Relaxed structures: P63/mmc Pt2B(0001) on Fd-3m C(111)

3 cells of Pt2B(0001) on 4 of C(111), with [01-10] along [10-1]; the film is strained by −0.6% and −0.6% in the plane and +0.8% along its normal. The learned potential PET-MAD placed the film on the substrate, for up to three pairs of terminations. DFT then relaxed up to 6 Å on each side of the interface, with the rest of the substrate held and the rest of the film rigid, and the same atoms of each slab alone.

The strained slab of P63/mmc Pt2B(0001) alone (9 B and 18 Pt atoms), relaxed in r2SCAN+rVV10:
27
Lattice="5.0329 0 0 -2.5165 4.3586 0 0 0 26.88" pbc="T T F"
Pt -0.828 1.443 6.822
Pt 1.689 2.895 6.821
Pt -0.828 4.348 6.821
B 0.845 1.445 8.197
B -1.672 2.898 8.197
B 0.845 4.35 8.197
Pt 1.681 0.005 9.655
Pt -0.835 1.458 9.655
Pt 1.682 2.911 9.655
Pt 0.844 1.452 12.042
Pt -1.672 2.905 12.042
Pt 0.844 4.358 12.042
B -0.833 1.451 13.44
B 1.683 2.904 13.44
B -0.833 4.357 13.44
Pt 0.845 1.451 14.839
Pt -1.672 2.904 14.839
Pt 0.845 4.357 14.839
Pt -0.831 1.452 17.226
Pt 1.686 2.905 17.226
Pt -0.831 4.358 17.226
B 0.848 1.447 18.689
B -1.669 2.9 18.689
B 0.848 4.352 18.689
Pt 4.2 1.441 20.046
Pt 1.683 2.894 20.046
Pt -0.833 4.347 20.046
